Relaxed structures from a DFT study of a Ge dangling bond (backed by two Si and one Ge) near the interface of SiO2 on relaxed Si0.75Ge0.25(001)

They can include metastable forms and reference structures, such as a clean host or a free molecule. Learned potentials proposed many of the starting structures, and made any amorphous part.

A reaction's end (Ge24H5O72Si112, net moment 1 μB), relaxed in r2SCAN:
213
Lattice="10.9898 0 0 0 10.9898 0 0.0872 0.6446 30.3031" pbc="T T T"
H 2.74 8.353 0.026
O 10.655 5.245 0.127
O 10.923 0.378 0.299
O 5.295 9.136 0.421
O 3.517 10.965 0.374
Ge 6.615 1.217 0.532
Ge 1.736 7.327 0.536
Si 4.699 4.715 0.699
Si 6.575 6.277 0.714
Si 0.962 1.544 0.824
Si 9.873 10.202 0.783
Si 9.513 4.374 0.885
Si 5.778 8.244 1.716
Si 2.747 0.414 1.792
Si 5.606 2.918 1.93
Si 2.884 5.71 1.882
Si 0.123 8.508 1.919
Si 8.211 0.22 2.044
Si 10.832 2.976 2.183
Si 8.216 5.677 2.248
Si 4.221 7.114 3.227
Si 1.552 9.837 3.229
Si 4.159 1.621 3.258
Si 1.455 4.346 3.258
Si 9.699 7.16 3.314
Si 6.951 9.679 3.266
Si 9.536 1.561 3.478
Si 6.941 4.169 3.459
Ge 5.515 0.128 4.597
Si 2.812 2.981 4.65
Si 2.873 8.47 4.635
Ge 0.079 0.151 4.659
Ge 0.065 5.708 4.662
Ge 5.517 5.661 4.672
Si 8.349 8.465 4.715
Si 8.287 2.92 4.879
Ge 6.882 1.5 6.128
Ge 1.452 1.594 6.06
Si 4.143 4.31 6.089
Si 9.697 4.33 6.118
Ge 1.473 7.108 6.056
Ge 6.959 7.056 6.069
Si 4.176 9.799 6.071
Si 9.694 9.8 6.106
Si 2.826 0.185 7.441
Si 5.558 8.451 7.433
Si 8.329 0.163 7.477
Si 5.512 2.939 7.459
Si 0.07 2.956 7.46
Si 2.808 5.69 7.452
Si 8.323 5.681 7.472
Si 0.066 8.446 7.467
Si 4.155 1.579 8.815
Si 9.681 1.579 8.806
Si 1.451 4.305 8.807
Si 6.944 4.284 8.796
Si 4.176 7.084 8.783
Si 9.667 7.078 8.814
Si 1.462 9.804 8.81
Si 6.95 9.786 8.806
Si 8.333 2.945 10.169
Si 2.824 2.962 10.179
Ge 0.032 5.654 10.175
Ge 5.537 5.676 10.153
Si 2.834 8.443 10.175
Si 8.311 8.45 10.176
Ge 0.07 11.177 10.198
Ge 5.559 11.18 10.174
Ge 1.469 1.61 11.62
Ge 6.97 1.596 11.596
Si 4.168 4.311 11.565
Si 9.66 4.281 11.589
Ge 1.453 7.039 11.566
Ge 6.932 7.075 11.572
Si 4.189 9.798 11.56
Si 9.666 9.79 11.565
Si 5.576 3.024 12.936
Si 8.298 5.662 12.927
Si 5.522 8.443 12.949
Si 11.015 8.393 12.91
Si 0.059 2.984 13.003
Si 2.794 5.624 12.967
Si 2.891 11.181 12.953
Si 8.348 11.164 12.958
Si 1.391 9.82 14.142
Si 4.277 1.626 14.277
Si 9.666 1.609 14.318
Si 6.903 4.407 14.347
Si 9.662 6.989 14.284
Si 4.107 7.063 14.262
Si 6.978 9.758 14.27
Si 1.448 4.298 14.425
Si 8.302 3.029 15.629
Si 8.331 8.384 15.633
Ge 0.079 11.153 15.624
Ge 5.698 11.204 15.632
Si 2.836 2.85 15.721
Ge 0.063 5.741 15.819
Ge 5.478 5.813 15.752
Si 2.922 8.159 15.986
Ge 3.772 10.223 16.703
Si 2.009 0.852 16.81
Si 10.094 9.368 16.834
Si 7.11 1.6 17
Si 0.835 7.737 16.985
Si 4.202 4.253 17.065
Si 6.876 7.257 17.126
H 3.587 7.352 17.092
Ge 9.748 4.154 17.183
H 10.754 3.092 17.644
O 8.342 0.985 17.925
O 7.51 6.125 18.105
O 3.259 5.014 18.213
O 6.306 8.406 18.168
H 4.007 9.969 18.182
Si 5.46 2.65 18.255
O 9.705 9.781 18.389
O 1.823 0.692 18.471
O 1.038 7.644 18.641
O 4.292 1.574 18.674
Si 8.71 5.427 18.931
Si 8.816 10.946 19.074
O 0.844 5.142 19.31
Si 2.855 1.523 19.41
O 2.133 2.949 19.445
Si 2.318 4.521 19.436
O 9.718 6.594 19.462
Si 6.441 9.061 19.645
O 6.086 3.141 19.668
Si 0.33 6.631 19.679
O 7.456 10.312 19.683
O 9.698 0.708 20.22
O 4.989 9.579 20.176
O 8.054 4.743 20.253
Si 6.604 4.211 20.74
O 6.976 7.982 20.748
O 5.508 5.394 20.835
O 3.125 1.035 20.915
O 2.934 4.91 20.87
O 3.765 7.373 20.863
O 0.731 6.939 21.206
Si 4.085 5.885 21.405
Si 4.172 8.848 21.379
Si 10.25 11.297 21.694
O 2.853 9.64 21.846
O 9.941 9.721 21.854
O 0.846 0.481 21.954
O 6.76 3.449 22.145
Si 2.43 11.189 22.104
Si 6.723 8.017 22.355
O 5.246 8.66 22.603
O 9.444 1.128 22.825
Si 0.419 6.651 22.76
O 6.86 6.522 22.93
O 4.035 5.861 23.015
O 10.916 5.152 23.126
O 7.811 8.916 23.124
O 10.101 7.494 23.152
Si 9.419 8.933 23.154
O 2.984 0.6 23.566
O 1.738 6.992 23.643
O 4.993 2.229 23.736
Si 6.345 3.092 23.661
Si 9.06 1.837 24.225
Si 3.093 6.331 24.246
O 7.495 2.166 24.284
O 9.919 3.174 24.37
Si 10.034 4.764 24.434
Si 7.035 5.867 24.401
O 6.19 4.486 24.479
O 9.87 9.59 24.523
Si 3.931 1.39 24.614
O 8.589 5.479 24.554
O 2.781 5.034 25.14
O 3.883 7.41 25.153
O 3.018 2.443 25.423
O 9.363 0.926 25.517
O 6.486 6.947 25.489
O 4.654 11.425 25.719
O 10.835 5.178 25.77
Si 10.057 10.5 25.802
O 0.661 10.666 26.01
Si 3.155 3.861 26.169
Si 5.124 7.521 26.196
O 5.224 9.061 26.69
O 4.607 4.049 26.855
Si 4.493 10.471 27.034
O 9.402 9.805 27.112
O 2.909 10.261 27.293
O 2.158 3.889 27.413
Si 10.578 5.134 27.355
Si 1.43 10.86 27.418
O 4.864 6.594 27.497
O 9.083 5.662 27.701
O 1.354 1.426 27.787
O 10.713 3.616 27.954
Si 5.143 5.07 27.986
O 0.672 6.155 28.018
O 6.713 4.713 28.11
Si 1.177 2.947 28.255
O 5.07 11.101 28.431
O 0.622 10.005 28.531
Si 10.053 9.524 28.563
Si 7.953 5.442 28.831
O 10.088 7.979 28.987
O 4.442 4.912 29.439
Si 0.323 6.973 29.377
O 7.38 6.823 29.501
H 7.42 2.396 29.607
O 9.239 10.331 29.699
O 1.558 3.028 29.817
O 8.569 4.494 30.011
Si 5.076 11.235 30.07

A reaction's end (Ge24H5O72Si112, net moment 1 μB), relaxed in r2SCAN:
213
Lattice="10.9898 0 0 0 10.9898 0 0.0872 0.6446 30.3031" pbc="T T T"
H 2.743 8.354 0.023
O 10.65 5.255 0.124
O 10.925 0.385 0.288
O 5.296 9.136 0.416
O 3.517 10.965 0.367
Ge 6.615 1.22 0.528
Ge 1.738 7.329 0.531
Si 4.702 4.717 0.69
Si 6.58 6.276 0.706
Si 0.964 1.547 0.823
Si 9.874 10.205 0.764
Si 9.517 4.374 0.883
Si 5.78 8.242 1.71
Si 2.746 0.411 1.786
Si 5.602 2.918 1.923
Si 2.885 5.708 1.874
Si 0.119 8.509 1.906
Si 8.213 0.217 2.032
Si 10.832 2.976 2.183
Si 8.215 5.674 2.245
Si 4.22 7.111 3.22
Si 1.548 9.835 3.22
Si 4.157 1.62 3.251
Si 1.455 4.346 3.253
Si 9.697 7.16 3.304
Si 6.951 9.678 3.257
Si 9.533 1.558 3.471
Si 6.937 4.167 3.454
Ge 5.512 0.126 4.587
Si 2.809 2.978 4.645
Si 2.868 8.466 4.625
Ge 0.075 0.148 4.653
Ge 0.062 5.707 4.654
Ge 5.512 5.657 4.669
Si 8.346 8.462 4.708
Si 8.282 2.916 4.871
Ge 1.468 7.105 6.049
Ge 6.876 1.496 6.12
Ge 1.447 1.591 6.054
Si 4.137 4.305 6.085
Si 9.691 4.327 6.107
Ge 6.954 7.054 6.063
Si 4.17 9.796 6.06
Si 9.689 9.796 6.1
Si 2.821 0.18 7.432
Si 2.8 5.686 7.446
Si 5.547 8.448 7.423
Si 8.32 0.159 7.469
Si 5.506 2.932 7.454
Si 0.061 2.954 7.451
Si 8.318 5.676 7.464
Si 0.06 8.441 7.462
Si 4.149 1.57 8.811
Si 9.672 1.576 8.795
Si 1.441 4.301 8.799
Si 6.938 4.279 8.788
Si 4.168 7.08 8.776
Si 9.66 7.071 8.809
Si 1.458 9.797 8.802
Si 6.936 9.783 8.795
Ge 5.527 5.668 10.145
Si 8.322 2.939 10.162
Si 2.813 2.957 10.167
Ge 11.016 5.648 10.173
Si 2.828 8.437 10.171
Si 8.291 8.443 10.161
Ge 0.061 11.172 10.18
Ge 5.549 11.169 10.176
Si 9.645 9.785 11.536
Ge 1.464 1.602 11.6
Ge 6.958 1.593 11.595
Si 4.157 4.303 11.556
Si 9.648 4.273 11.583
Ge 1.445 7.037 11.565
Ge 6.916 7.071 11.566
Si 4.18 9.787 11.568
Si 5.557 3.015 12.936
Si 8.281 5.657 12.916
Si 10.986 8.402 12.879
Si 2.868 11.178 12.937
Si 8.342 11.157 12.943
Si 0.051 2.968 12.985
Si 2.795 5.619 12.963
Si 5.51 8.424 12.965
Si 1.4 9.782 14.141
Si 4.257 1.605 14.281
Si 9.664 1.592 14.306
Si 6.879 4.41 14.34
Si 4.09 7.048 14.302
Si 9.652 6.988 14.258
Si 6.987 9.742 14.263
Si 1.448 4.276 14.399
Si 8.294 3.022 15.601
Si 2.661 8.41 15.576
Si 8.341 8.376 15.635
Ge 0.082 11.144 15.613
Ge 5.717 11.197 15.621
Si 2.828 2.841 15.722
Ge 0.059 5.721 15.767
Ge 5.471 5.808 15.783
Ge 3.778 10.178 16.655
Si 2.014 0.839 16.808
Si 10.126 9.344 16.827
Si 0.864 7.679 16.939
Si 7.129 1.596 16.995
Ge 9.752 4.141 17.143
Si 4.196 4.236 17.075
Si 6.884 7.256 17.132
H 10.759 3.078 17.598
O 8.376 0.977 17.898
O 7.519 6.122 18.107
O 3.266 5.074 18.188
O 6.304 8.4 18.175
Si 5.452 2.603 18.259
O 9.742 9.767 18.382
O 1.81 0.734 18.466
O 4.339 1.449 18.635
O 1.051 7.518 18.584
Si 8.711 5.384 18.905
H 2.904 9.454 19.068
Si 8.85 10.941 19.052
O 0.852 5.053 19.328
Si 2.908 1.486 19.395
O 2.305 2.958 19.429
Si 2.369 4.534 19.428
H 2.278 9.213 19.385
O 9.725 6.529 19.47
Si 6.464 9.072 19.645
O 6.012 3.098 19.7
Si 0.337 6.551 19.66
O 7.486 10.317 19.658
O 9.729 0.711 20.196
O 8.048 4.66 20.2
O 5.019 9.606 20.178
Si 6.596 4.179 20.729
O 5.54 5.397 20.824
O 7.01 8.002 20.75
O 3.155 1.001 20.902
O 2.958 4.957 20.862
O 3.823 7.396 20.887
O 0.758 6.912 21.172
Si 4.127 5.901 21.409
Si 4.217 8.875 21.397
Si 10.275 11.301 21.673
O 9.966 9.725 21.828
O 0.871 0.479 21.939
O 2.899 9.642 21.911
O 6.768 3.446 22.146
Si 2.453 11.191 22.112
Si 6.766 8.034 22.359
O 5.3 8.696 22.614
Si 0.457 6.64 22.733
O 9.465 1.135 22.799
O 6.883 6.534 22.925
O 4.079 5.85 23.019
O 10.949 5.148 23.12
O 10.145 7.494 23.119
O 7.863 8.917 23.135
Si 9.471 8.935 23.138
O 2.986 0.639 23.569
O 1.777 6.989 23.609
Si 6.363 3.097 23.664
O 4.998 2.258 23.753
Si 9.073 1.835 24.202
Si 3.123 6.332 24.237
O 7.505 2.148 24.267
O 9.915 3.182 24.351
Si 10.057 4.769 24.426
Si 7.068 5.881 24.395
O 6.237 4.492 24.483
O 8.626 5.511 24.544
O 9.954 9.592 24.496
Si 3.937 1.41 24.624
O 2.793 5.045 25.138
O 3.908 7.415 25.144
O 3.018 2.454 25.437
O 9.383 0.919 25.488
O 6.511 6.958 25.483
O 4.66 11.436 25.72
O 10.857 5.165 25.767
Si 10.097 10.506 25.781
O 0.693 10.7 26.011
Si 3.164 3.876 26.173
Si 5.147 7.53 26.188
O 5.246 9.071 26.68
O 4.622 4.062 26.844
Si 4.509 10.476 27.031
O 9.433 9.803 27.083
O 2.928 10.254 27.297
O 2.176 3.908 27.425
Si 10.592 5.127 27.352
Si 1.456 10.87 27.424
O 4.887 6.605 27.491
O 9.096 5.653 27.695
O 1.401 1.434 27.807
O 10.731 3.609 27.951
Si 5.157 5.079 27.978
O 0.68 6.151 28.017
O 6.725 4.712 28.105
Si 1.201 2.956 28.263
O 5.084 11.107 28.428
Si 10.068 9.529 28.543
O 0.636 10.013 28.525
Si 7.966 5.439 28.826
O 10.098 7.984 28.968
O 4.45 4.92 29.428
Si 0.326 6.976 29.371
O 7.392 6.821 29.496
H 7.416 2.398 29.601
O 9.248 10.338 29.674
O 1.567 3.044 29.827
O 8.578 4.489 30.006
Si 5.079 11.236 30.068

A reaction's end (Ge24H5O72Si112, net moment 1 μB), relaxed in r2SCAN under constraints:
213
Lattice="10.9898 0 0 0 10.9898 0 0.0872 0.6446 30.3031" pbc="T T T"
H 2.738 8.35 0.029
O 10.644 5.253 0.128
O 10.919 0.381 0.292
O 5.29 9.13 0.42
O 3.512 10.959 0.373
Ge 6.608 1.215 0.532
Ge 1.733 7.325 0.536
Si 4.697 4.713 0.694
Si 6.575 6.271 0.71
Si 0.959 1.544 0.827
Si 9.869 10.201 0.767
Si 9.511 4.37 0.887
Si 5.774 8.237 1.714
Si 2.74 0.407 1.79
Si 5.597 2.914 1.928
Si 2.879 5.704 1.878
Si 0.113 8.505 1.911
Si 8.207 0.213 2.036
Si 10.826 2.972 2.186
Si 8.209 5.669 2.25
Si 4.214 7.107 3.224
Si 1.541 9.831 3.224
Si 4.151 1.616 3.256
Si 1.449 4.342 3.257
Si 9.691 7.156 3.309
Si 6.945 9.673 3.261
Si 9.527 1.554 3.474
Si 6.93 4.163 3.459
Ge 5.506 0.121 4.593
Si 2.803 2.973 4.649
Si 2.861 8.462 4.629
Ge 0.069 0.144 4.657
Ge 0.056 5.703 4.659
Ge 5.506 5.653 4.673
Si 8.339 8.458 4.712
Si 8.276 2.912 4.875
Ge 6.87 1.492 6.125
Ge 1.44 1.587 6.058
Si 4.131 4.301 6.089
Si 9.684 4.323 6.112
Ge 6.948 7.05 6.067
Ge 1.462 7.102 6.054
Si 4.162 9.791 6.065
Si 9.683 9.792 6.104
Si 2.813 0.175 7.438
Si 2.794 5.682 7.45
Si 5.54 8.442 7.428
Si 0.054 2.949 7.455
Si 5.5 2.928 7.458
Si 8.311 5.672 7.469
Si 0.053 8.437 7.466
Si 8.314 11.145 7.473
Si 4.142 1.566 8.815
Si 9.665 1.572 8.8
Si 1.435 4.297 8.802
Si 6.931 4.274 8.794
Si 4.162 7.074 8.782
Si 9.653 7.067 8.813
Si 1.449 9.793 8.808
Si 6.929 9.779 8.798
Si 8.316 2.935 10.167
Si 2.806 2.953 10.17
Ge 11.008 5.643 10.177
Ge 5.521 5.662 10.153
Si 2.821 8.432 10.175
Si 8.283 8.439 10.164
Ge 0.051 11.168 10.187
Ge 5.543 11.167 10.18
Si 9.631 9.781 11.541
Ge 1.455 1.603 11.604
Ge 6.953 1.589 11.6
Si 4.15 4.296 11.563
Si 9.642 4.27 11.589
Ge 1.438 7.031 11.568
Ge 6.911 7.066 11.571
Si 4.174 9.784 11.569
Si 5.551 3.01 12.943
Si 8.276 5.652 12.924
Si 10.972 8.395 12.876
Si 2.861 11.177 12.935
Si 0.044 2.966 12.992
Si 2.788 5.612 12.968
Si 5.505 8.421 12.967
Si 8.331 11.153 12.955
Si 1.379 9.78 14.124
Si 4.257 1.599 14.282
Si 9.657 1.591 14.315
Si 6.873 4.407 14.348
Si 4.083 7.046 14.3
Si 9.648 6.983 14.267
Si 6.97 9.742 14.276
Si 1.441 4.272 14.409
Si 8.284 3.016 15.613
Si 2.644 8.418 15.552
Si 8.336 8.375 15.639
Ge 0.077 11.138 15.616
Ge 5.68 11.175 15.646
Si 2.827 2.833 15.725
Ge 0.056 5.719 15.784
Ge 5.465 5.812 15.786
Ge 3.745 10.151 16.69
Si 2.007 0.833 16.818
Si 10.121 9.338 16.834
Si 0.872 7.686 16.943
Si 7.114 1.581 16.996
Si 4.197 4.233 17.072
Si 6.885 7.255 17.139
Ge 9.745 4.135 17.158
H 10.755 3.072 17.61
O 8.364 0.965 17.9
O 7.522 6.118 18.109
H 3.929 9.752 18.148
O 3.265 5.063 18.188
O 6.316 8.398 18.188
Si 5.459 2.614 18.261
O 9.735 9.762 18.388
O 1.819 0.712 18.48
O 1.094 7.548 18.591
O 4.337 1.478 18.66
Si 8.723 5.401 18.915
Si 8.846 10.938 19.058
O 0.855 5.077 19.321
Si 2.902 1.492 19.407
O 2.264 2.953 19.423
Si 2.361 4.529 19.426
O 9.743 6.56 19.444
H 2.305 9.417 19.395
O 6.052 3.127 19.681
Si 0.354 6.579 19.656
Si 6.467 9.068 19.659
O 7.485 10.316 19.675
O 9.729 0.712 20.196
O 8.065 4.703 20.229
O 5.021 9.599 20.197
Si 6.609 4.2 20.732
O 5.538 5.406 20.828
O 7.011 7.997 20.764
O 3.15 1.019 20.919
O 2.962 4.94 20.858
O 3.807 7.391 20.883
O 0.758 6.917 21.177
Si 4.119 5.898 21.407
Si 4.207 8.866 21.403
Si 10.27 11.3 21.675
O 9.952 9.726 21.833
O 0.865 0.477 21.947
O 2.894 9.644 21.91
O 6.763 3.45 22.143
Si 2.447 11.193 22.118
Si 6.759 8.029 22.371
O 5.287 8.679 22.622
Si 0.448 6.641 22.736
O 9.459 1.138 22.798
O 6.882 6.529 22.933
O 4.065 5.85 23.017
O 10.942 5.147 23.122
O 10.13 7.49 23.115
O 7.851 8.918 23.147
Si 9.46 8.933 23.142
O 2.982 0.63 23.578
O 1.766 6.99 23.618
Si 6.357 3.096 23.661
O 4.998 2.248 23.75
Si 9.071 1.835 24.203
Si 3.114 6.331 24.239
O 7.505 2.157 24.267
O 9.924 3.175 24.36
Si 10.055 4.764 24.43
Si 7.062 5.874 24.403
O 6.223 4.489 24.483
O 9.953 9.584 24.5
Si 3.936 1.406 24.627
O 8.618 5.495 24.552
O 2.787 5.042 25.14
O 3.903 7.41 25.147
O 3.019 2.453 25.438
O 9.371 0.912 25.486
O 6.507 6.95 25.491
O 4.66 11.435 25.725
O 10.854 5.167 25.77
Si 10.09 10.502 25.783
O 0.686 10.702 26.013
Si 3.161 3.874 26.175
Si 5.142 7.526 26.193
O 5.242 9.067 26.682
O 4.619 4.061 26.846
Si 4.504 10.472 27.034
O 9.428 9.8 27.086
O 2.923 10.251 27.295
O 2.174 3.903 27.428
Si 10.589 5.124 27.355
Si 1.452 10.868 27.425
O 4.88 6.603 27.497
O 9.093 5.65 27.699
O 1.4 1.431 27.811
O 10.728 3.605 27.951
Si 5.153 5.077 27.982
O 0.677 6.147 28.022
O 6.721 4.711 28.107
Si 1.198 2.953 28.266
O 5.077 11.101 28.433
Si 10.064 9.525 28.546
O 0.632 10.01 28.526
Si 7.962 5.436 28.829
O 10.094 7.981 28.97
O 4.446 4.914 29.432
Si 0.322 6.972 29.375
O 7.389 6.817 29.501
H 7.409 2.393 29.605
O 9.244 10.334 29.676
O 1.56 3.042 29.831
O 8.573 4.485 30.009
Si 5.073 11.231 30.072
